Relaxed surfaces of Ni4SiP (Pnma)

Miller indices refer to the conventional cell with roughly a = 5.9 Å, b = 3.2 Å, c = 13.8 Å. A slab's termination, or an adsorbate's site, needn't be the most stable one. Unless it was free, the lattice is the bulk crystal's, which may come from another functional.

A (114) slab (64 Ni, 16 P and 16 Si atoms), relaxed in r2SCAN:
96
Lattice="6.7006 0 0 -0.5595 17.8893 0 0 0 21.6951" pbc="T T F"
P 5.55 3.888 7.038
Si 4.418 10.408 7.115
P 6.078 14.981 7.06
Si 0.221 8.065 7.22
Ni 0.717 16.626 7.187
Ni 0.147 5.721 7.314
Ni 3.466 3.277 7.44
Ni 2.233 9.816 7.4
Ni 3.277 12.212 7.522
Ni 5.872 12.674 7.538
Ni 2.974 0.699 7.646
Ni 5.424 1.73 7.606
Ni 4.315 5.619 7.565
Ni 3.997 14.563 7.565
Ni 2.196 7.206 7.703
Ni 4.617 8.186 7.714
P 2.217 5.044 7.824
Si 0.684 0.745 7.896
P 1.198 11.839 7.884
Ni 0.753 3.258 8.048
Ni 1.328 14.278 7.968
Si 2.737 16.342 7.997
Ni -0.296 10.126 8.062
Ni 5.073 16.933 8.062
Si 5.594 6.544 9.133
P 3.98 2.028 9.173
Si 2.935 8.667 9.228
P 4.468 13.155 9.156
Ni 5.875 14.844 9.301
Ni 5.362 4.011 9.474
Ni 0.622 8.167 9.588
Ni 4.344 10.856 9.592
Ni 1.829 1.54 9.695
Ni 2.753 3.841 9.721
Ni 0.841 5.514 9.693
Ni 1.673 10.493 9.712
Ni 2.368 12.798 9.697
Ni 0.842 16.866 9.715
Ni 3.326 6.354 9.813
Ni 3.303 17.749 9.773
Ni -0.202 12.443 10.103
Ni 3.43 15.144 10.134
Ni 5.944 1.373 10.176
P 0.651 3.352 10.303
Ni 4.868 8.385 10.339
P 6.3 10.091 10.333
Si 1.105 14.558 10.317
Si 5.215 16.752 10.337
P 2.42 0.194 11.393
Si 3.996 4.684 11.359
Si 1.407 6.877 11.378
P 2.912 11.345 11.362
Ni 4.344 13.051 11.356
Ni 3.827 2.174 11.519
Ni 5.781 6.292 11.561
Ni 2.713 8.993 11.592
Ni 5.908 3.687 11.922
Ni 5.886 15.081 11.882
Ni 1.242 2.006 12
Ni 1.669 4.57 11.98
Ni 0.143 8.638 11.998
Ni 0.838 10.943 11.983
Ni 1.67 15.922 12.002
Ni -0.242 17.594 11.974
Ni 4.868 10.579 12.103
Ni 1.889 13.269 12.107
Ni 3.85 17.425 12.222
Ni 3.336 6.592 12.394
P 5.791 1.518 12.522
P 4.744 8.281 12.539
Si 6.277 12.769 12.467
Si 3.618 14.891 12.562
Ni 2.318 0.288 13.648
Ni 4.139 4.503 13.634
Ni 2.807 11.31 13.634
Si 6.475 5.094 13.698
Ni 1.183 7.158 13.728
Si 2.386 2.801 13.799
P 1.313 9.597 13.811
P 0.294 16.391 13.871
Ni 0.097 2.847 14.049
Ni 4.594 13.249 13.981
Ni 0.315 14.229 13.992
Ni 4.347 1.817 14.089
Ni 5.215 6.872 14.13
Ni 4.897 15.817 14.131
Ni 3.339 8.762 14.158
Ni 5.934 9.223 14.173
Ni 6.305 0.27 14.256
Ni 0.278 11.62 14.296
Ni 2.364 15.715 14.382
Ni 1.794 4.81 14.508
Si 2.29 13.37 14.475
P 3.134 6.455 14.635
Si 4.793 11.027 14.581
P 3.662 17.548 14.658

A (114) slab with H added as an adsorbate (1 H, 64 Ni, 16 P and 16 Si atoms), relaxed in r2SCAN with the first 48 atoms held:
97
Lattice="6.7006 0 0 -0.5595 17.8893 0 0 0 21.6951" pbc="T T F"
P 5.55 3.888 5.788
P 6.078 14.981 5.81
Si 4.418 10.408 5.865
Ni 0.717 16.626 5.937
Si 0.221 8.065 5.97
Ni 0.147 5.721 6.064
Ni 2.233 9.816 6.15
Ni 3.466 3.277 6.19
Ni 4.315 5.619 6.315
Ni 3.277 12.212 6.272
Ni 5.872 12.674 6.288
Ni 3.997 14.563 6.315
Ni 2.974 0.699 6.396
Ni 5.424 1.73 6.356
Ni 2.196 7.206 6.453
Ni 4.617 8.186 6.464
Si 0.684 0.745 6.646
P 2.217 5.044 6.574
P 1.198 11.839 6.634
Ni 1.328 14.278 6.718
Si 2.737 16.342 6.747
Ni 0.753 3.258 6.798
Ni -0.296 10.126 6.812
Ni 5.073 16.933 6.812
P 3.98 2.028 7.923
Si 5.594 6.544 7.883
P 4.468 13.155 7.906
Si 2.935 8.667 7.978
Ni 5.875 14.844 8.051
Ni 5.362 4.011 8.224
Ni 0.622 8.167 8.338
Ni 4.344 10.856 8.342
Ni 1.829 1.54 8.445
Ni 0.841 5.514 8.443
Ni 2.368 12.798 8.447
Ni 2.753 3.841 8.471
Ni 1.673 10.493 8.462
Ni 0.842 16.866 8.465
Ni 3.303 17.749 8.523
Ni 3.326 6.354 8.563
Ni 5.944 1.373 8.926
Ni -0.202 12.443 8.853
Ni 3.43 15.144 8.884
P 0.651 3.352 9.053
Ni 4.868 8.385 9.089
P 6.3 10.091 9.083
Si 1.105 14.558 9.067
Si 5.215 16.752 9.087
P 2.431 0.197 10.144
Si 3.994 4.681 10.108
Si 1.409 6.88 10.12
P 2.911 11.347 10.117
Ni 4.334 13.064 10.12
Ni 3.832 2.159 10.262
Ni 5.784 6.289 10.316
Ni 2.719 8.993 10.34
Ni 5.903 15.106 10.646
Ni 1.25 2.011 10.749
Ni 5.905 3.681 10.673
Ni 1.66 4.578 10.733
Ni 0.144 8.639 10.748
Ni 0.841 10.946 10.727
Ni 1.673 15.924 10.74
Ni -0.237 17.609 10.702
Ni 4.871 10.591 10.866
Ni 1.867 13.281 10.88
Ni 3.851 17.35 10.976
Ni 3.333 6.587 11.143
Si 6.267 12.763 11.212
P 5.793 1.514 11.273
P 4.745 8.268 11.289
Si 3.621 14.888 11.326
Ni 2.307 0.265 12.393
Ni 4.118 4.483 12.381
Ni 2.785 11.305 12.394
Si 6.459 5.068 12.462
Ni 1.163 7.119 12.462
Si 2.376 2.782 12.564
P 1.3 9.581 12.556
P 0.273 16.368 12.576
Ni 4.332 1.781 12.83
Ni 0.084 2.824 12.803
Ni 4.562 13.16 12.794
Ni 0.25 14.188 12.819
Ni 5.195 6.843 12.883
Ni 3.332 8.76 12.906
Ni 5.935 9.166 12.937
Ni 6.26 0.208 12.976
Ni 0.211 11.558 13.03
Ni 4.88 15.733 12.982
Ni 2.319 15.686 13.127
Si 2.253 13.349 13.249
Ni 1.777 4.784 13.273
P 3.113 6.432 13.38
Si 4.739 10.92 13.371
P 3.632 17.508 13.411
H 5.461 14.264 13.649

A (114) slab with H added as an adsorbate (1 H, 64 Ni, 16 P and 16 Si atoms), relaxed in r2SCAN with the first 48 atoms held:
97
Lattice="6.7006 0 0 -0.5595 17.8893 0 0 0 21.6951" pbc="T T F"
P 5.55 3.888 5.788
P 6.078 14.981 5.81
Si 4.418 10.408 5.865
Ni 0.717 16.626 5.937
Si 0.221 8.065 5.97
Ni 0.147 5.721 6.064
Ni 2.233 9.816 6.15
Ni 3.466 3.277 6.19
Ni 4.315 5.619 6.315
Ni 3.277 12.212 6.272
Ni 5.872 12.674 6.288
Ni 3.997 14.563 6.315
Ni 2.974 0.699 6.396
Ni 5.424 1.73 6.356
Ni 2.196 7.206 6.453
Ni 4.617 8.186 6.464
Si 0.684 0.745 6.646
P 2.217 5.044 6.574
P 1.198 11.839 6.634
Ni 1.328 14.278 6.718
Si 2.737 16.342 6.747
Ni 0.753 3.258 6.798
Ni -0.296 10.126 6.812
Ni 5.073 16.933 6.812
P 3.98 2.028 7.923
Si 5.594 6.544 7.883
P 4.468 13.155 7.906
Si 2.935 8.667 7.978
Ni 5.875 14.844 8.051
Ni 5.362 4.011 8.224
Ni 0.622 8.167 8.338
Ni 4.344 10.856 8.342
Ni 1.829 1.54 8.445
Ni 0.841 5.514 8.443
Ni 2.368 12.798 8.447
Ni 2.753 3.841 8.471
Ni 1.673 10.493 8.462
Ni 0.842 16.866 8.465
Ni 3.303 17.749 8.523
Ni 3.326 6.354 8.563
Ni 5.944 1.373 8.926
Ni -0.202 12.443 8.853
Ni 3.43 15.144 8.884
P 0.651 3.352 9.053
Ni 4.868 8.385 9.089
P 6.3 10.091 9.083
Si 1.105 14.558 9.067
Si 5.215 16.752 9.087
P 2.41 0.197 10.14
Si 4 4.693 10.1
Si 1.414 6.877 10.121
P 2.91 11.345 10.112
Ni 4.342 13.048 10.106
Ni 3.825 2.19 10.294
Ni 5.794 6.295 10.313
Ni 2.716 8.998 10.342
Ni 5.892 15.073 10.624
Ni 1.246 2.006 10.741
Ni 5.912 3.694 10.669
Ni 1.668 4.57 10.748
Ni 0.835 10.943 10.733
Ni 0.15 8.634 10.751
Ni 1.668 15.934 10.751
Ni -0.259 17.594 10.758
Ni 4.87 10.58 10.851
Ni 1.882 13.27 10.858
Ni 3.846 17.465 10.984
Ni 3.342 6.596 11.138
P 5.781 1.512 11.228
Si 6.266 12.759 11.23
P 4.749 8.28 11.291
Si 3.617 14.892 11.297
Ni 2.324 0.293 12.41
Ni 4.106 4.493 12.368
Ni 2.813 11.295 12.382
Si 6.471 5.063 12.468
Ni 1.169 7.107 12.465
Si 2.392 2.779 12.566
P 1.314 9.582 12.557
P 0.3 16.399 12.644
Ni 4.571 13.263 12.733
Ni 0.297 14.231 12.747
Ni 0.083 2.798 12.786
Ni 4.389 1.818 12.911
Ni 5.212 6.855 12.877
Ni 3.327 8.728 12.9
Ni 5.93 9.22 12.924
Ni 4.902 15.838 12.853
Ni 6.307 0.3 13.089
Ni 0.303 11.613 13.055
Ni 2.36 15.681 13.12
Si 2.258 13.339 13.228
Ni 1.782 4.773 13.308
Si 4.808 11.041 13.321
P 3.125 6.424 13.373
P 3.638 17.507 13.395
H 5.982 1.841 13.859

A (114) slab with H added as an adsorbate (1 H, 64 Ni, 16 P and 16 Si atoms), relaxed in r2SCAN with the first 48 atoms held:
97
Lattice="6.7006 0 0 -0.5595 17.8893 0 0 0 21.6951" pbc="T T F"
P 5.55 3.888 5.788
P 6.078 14.981 5.81
Si 4.418 10.408 5.865
Ni 0.717 16.626 5.937
Si 0.221 8.065 5.97
Ni 0.147 5.721 6.064
Ni 2.233 9.816 6.15
Ni 3.466 3.277 6.19
Ni 4.315 5.619 6.315
Ni 3.277 12.212 6.272
Ni 5.872 12.674 6.288
Ni 3.997 14.563 6.315
Ni 2.974 0.699 6.396
Ni 5.424 1.73 6.356
Ni 2.196 7.206 6.453
Ni 4.617 8.186 6.464
Si 0.684 0.745 6.646
P 2.217 5.044 6.574
P 1.198 11.839 6.634
Ni 1.328 14.278 6.718
Si 2.737 16.342 6.747
Ni 0.753 3.258 6.798
Ni -0.296 10.126 6.812
Ni 5.073 16.933 6.812
P 3.98 2.028 7.923
Si 5.594 6.544 7.883
P 4.468 13.155 7.906
Si 2.935 8.667 7.978
Ni 5.875 14.844 8.051
Ni 5.362 4.011 8.224
Ni 0.622 8.167 8.338
Ni 4.344 10.856 8.342
Ni 1.829 1.54 8.445
Ni 0.841 5.514 8.443
Ni 2.368 12.798 8.447
Ni 2.753 3.841 8.471
Ni 1.673 10.493 8.462
Ni 0.842 16.866 8.465
Ni 3.303 17.749 8.523
Ni 3.326 6.354 8.563
Ni 5.944 1.373 8.926
Ni -0.202 12.443 8.853
Ni 3.43 15.144 8.884
P 0.651 3.352 9.053
Ni 4.868 8.385 9.089
P 6.3 10.091 9.083
Si 1.105 14.558 9.067
Si 5.215 16.752 9.087
P 2.423 0.195 10.145
Si 3.993 4.688 10.107
Si 1.389 6.884 10.132
P 2.921 11.342 10.131
Ni 4.344 13.056 10.091
Ni 3.825 2.168 10.268
Ni 5.777 6.291 10.314
Ni 2.705 8.99 10.324
Ni 5.888 15.089 10.648
Ni 5.903 3.685 10.673
Ni 1.666 4.572 10.726
Ni 0.851 10.94 10.727
Ni 1.678 15.92 10.745
Ni -0.239 17.595 10.718
Ni 1.24 2.006 10.751
Ni 0.118 8.644 10.756
Ni 4.896 10.604 10.852
Ni 1.894 13.262 10.862
Ni 3.85 17.408 10.973
Ni 3.323 6.598 11.137
Si 6.288 12.775 11.184
P 5.789 1.513 11.273
P 4.703 8.313 11.291
Si 3.62 14.868 11.325
Ni 2.309 0.277 12.395
Ni 4.119 4.503 12.378
Ni 2.79 11.281 12.402
Si 6.451 5.095 12.454
Ni 1.142 7.139 12.468
Si 2.379 2.794 12.554
P 1.238 9.618 12.588
P 0.278 16.358 12.6
Ni 4.625 13.165 12.709
Ni 4.339 1.801 12.838
Ni 0.085 2.844 12.8
Ni 0.318 14.184 12.765
Ni 5.187 6.886 12.868
Ni 3.268 8.743 12.909
Ni 5.834 9.267 12.919
Ni 4.886 15.778 12.905
Ni 6.29 0.241 12.993
Ni 0.129 11.604 13.017
Ni 2.349 15.71 13.124
Si 2.336 13.365 13.21
Ni 1.773 4.8 13.257
P 3.103 6.454 13.371
P 3.651 17.527 13.408
Si 4.663 11.016 13.714
H 4.383 11.027 15.186

A (114) slab with N added as an adsorbate (1 N, 64 Ni, 16 P and 16 Si atoms), relaxed in r2SCAN with the first 48 atoms held:
97
Lattice="6.7006 0 0 -0.5595 17.8893 0 0 0 21.6951" pbc="T T F"
P 5.55 3.888 5.788
P 6.078 14.981 5.81
Si 4.418 10.408 5.865
Ni 0.717 16.626 5.937
Si 0.221 8.065 5.97
Ni 0.147 5.721 6.064
Ni 2.233 9.816 6.15
Ni 3.466 3.277 6.19
Ni 4.315 5.619 6.315
Ni 3.277 12.212 6.272
Ni 5.872 12.674 6.288
Ni 3.997 14.563 6.315
Ni 2.974 0.699 6.396
Ni 5.424 1.73 6.356
Ni 2.196 7.206 6.453
Ni 4.617 8.186 6.464
Si 0.684 0.745 6.646
P 2.217 5.044 6.574
P 1.198 11.839 6.634
Ni 1.328 14.278 6.718
Si 2.737 16.342 6.747
Ni 0.753 3.258 6.798
Ni -0.296 10.126 6.812
Ni 5.073 16.933 6.812
P 3.98 2.028 7.923
Si 5.594 6.544 7.883
P 4.468 13.155 7.906
Si 2.935 8.667 7.978
Ni 5.875 14.844 8.051
Ni 5.362 4.011 8.224
Ni 0.622 8.167 8.338
Ni 4.344 10.856 8.342
Ni 1.829 1.54 8.445
Ni 0.841 5.514 8.443
Ni 2.368 12.798 8.447
Ni 2.753 3.841 8.471
Ni 1.673 10.493 8.462
Ni 0.842 16.866 8.465
Ni 3.303 17.749 8.523
Ni 3.326 6.354 8.563
Ni 5.944 1.373 8.926
Ni -0.202 12.443 8.853
Ni 3.43 15.144 8.884
P 0.651 3.352 9.053
Ni 4.868 8.385 9.089
P 6.3 10.091 9.083
Si 1.105 14.558 9.067
Si 5.215 16.752 9.087
P 2.423 0.197 10.14
Si 3.989 4.68 10.109
Si 1.377 6.879 10.139
P 2.924 11.355 10.126
Ni 4.361 13.074 10.075
Ni 3.825 2.166 10.269
Ni 5.765 6.284 10.307
Ni 2.695 8.981 10.329
Ni 5.902 3.682 10.671
Ni 1.661 4.563 10.73
Ni 0.842 10.936 10.711
Ni 5.915 15.086 10.666
Ni 1.683 15.928 10.741
Ni -0.24 17.598 10.719
Ni 1.242 2.005 10.751
Ni 0.096 8.639 10.783
Ni 4.867 10.597 10.873
Ni 1.942 13.272 10.915
Ni 3.858 17.424 10.972
Ni 3.312 6.581 11.14
Si -0.365 12.8 11.149
P 5.793 1.516 11.269
P 4.686 8.299 11.288
Si 3.638 14.918 11.297
Ni 2.722 11.235 12.342
Ni 2.328 0.291 12.392
Ni 4.127 4.499 12.383
Si 6.458 5.09 12.453
Ni 1.144 7.129 12.481
Si 2.385 2.79 12.554
P 1.217 9.563 12.56
Ni 4.715 13.309 12.637
P 0.315 16.383 12.612
Ni 4.356 1.818 12.841
Ni 0.094 2.847 12.797
Ni 0.416 14.202 12.757
Ni 5.188 6.875 12.857
Ni 3.244 8.7 12.895
Ni 4.923 15.825 12.896
Ni 6.325 0.274 13.004
Ni 5.798 9.277 12.95
Ni 0.138 11.59 12.969
Ni 2.398 15.752 13.133
Ni 1.778 4.793 13.26
P 3.111 6.438 13.383
Si 2.384 13.445 13.383
P 3.68 17.558 13.416
Si 4.721 11.081 13.552
N 3.516 12.267 13.94

A (114) slab with N added as an adsorbate (1 N, 64 Ni, 16 P and 16 Si atoms), relaxed in r2SCAN with the first 48 atoms held:
97
Lattice="6.7006 0 0 -0.5595 17.8893 0 0 0 21.6951" pbc="T T F"
P 5.55 3.888 5.788
P 6.078 14.981 5.81
Si 4.418 10.408 5.865
Ni 0.717 16.626 5.937
Si 0.221 8.065 5.97
Ni 0.147 5.721 6.064
Ni 2.233 9.816 6.15
Ni 3.466 3.277 6.19
Ni 4.315 5.619 6.315
Ni 3.277 12.212 6.272
Ni 5.872 12.674 6.288
Ni 3.997 14.563 6.315
Ni 2.974 0.699 6.396
Ni 5.424 1.73 6.356
Ni 2.196 7.206 6.453
Ni 4.617 8.186 6.464
Si 0.684 0.745 6.646
P 2.217 5.044 6.574
P 1.198 11.839 6.634
Ni 1.328 14.278 6.718
Si 2.737 16.342 6.747
Ni 0.753 3.258 6.798
Ni -0.296 10.126 6.812
Ni 5.073 16.933 6.812
P 3.98 2.028 7.923
Si 5.594 6.544 7.883
P 4.468 13.155 7.906
Si 2.935 8.667 7.978
Ni 5.875 14.844 8.051
Ni 5.362 4.011 8.224
Ni 0.622 8.167 8.338
Ni 4.344 10.856 8.342
Ni 1.829 1.54 8.445
Ni 0.841 5.514 8.443
Ni 2.368 12.798 8.447
Ni 2.753 3.841 8.471
Ni 1.673 10.493 8.462
Ni 0.842 16.866 8.465
Ni 3.303 17.749 8.523
Ni 3.326 6.354 8.563
Ni 5.944 1.373 8.926
Ni -0.202 12.443 8.853
Ni 3.43 15.144 8.884
P 0.651 3.352 9.053
Ni 4.868 8.385 9.089
P 6.3 10.091 9.083
Si 1.105 14.558 9.067
Si 5.215 16.752 9.087
P 2.402 0.223 10.141
Si 1.43 6.887 10.121
P 2.905 11.354 10.105
Ni 4.348 13.049 10.111
Ni 3.856 2.124 10.172
Si 3.958 4.639 10.182
Ni 5.747 6.284 10.249
Ni 2.718 8.998 10.352
Ni 5.951 15.03 10.605
Ni 5.906 3.699 10.661
Ni 1.606 4.643 10.678
Ni 0.831 10.935 10.741
Ni 1.684 15.95 10.742
Ni -0.259 17.58 10.741
Ni 1.251 2.019 10.839
Ni 0.156 8.612 10.761
Ni 4.875 10.584 10.838
Ni 1.885 13.276 10.863
Ni 3.851 17.483 10.974
Ni 3.353 6.564 11.174
Si 3.656 14.94 11.248
P 5.778 1.521 11.254
P 4.743 8.295 11.273
Si 6.263 12.745 11.264
Ni 2.371 0.182 12.423
Si -0.097 5.219 12.361
Ni 2.86 11.315 12.362
Ni 1.269 7.159 12.52
Ni 4.354 4.56 12.608
P 1.355 9.59 12.563
P 0.379 16.378 12.644
Ni 4.556 13.372 12.731
Ni 4.314 1.876 12.836
Ni 6.595 2.997 12.833
Ni 0.333 14.237 12.755
Ni 4.981 15.919 12.783
Ni 5.277 6.936 12.852
Ni 3.374 8.772 12.904
Ni 5.959 9.289 12.902
Ni 6.456 0.392 13.063
Si 1.875 2.233 13.144
Ni 1.977 4.711 13.104
Ni 0.404 11.636 13.081
Ni 2.464 15.645 13.108
Si 2.271 13.324 13.25
Si 4.879 11.142 13.272
N 3.213 3.293 13.434
P 3.211 6.524 13.447
P 3.764 17.571 13.396
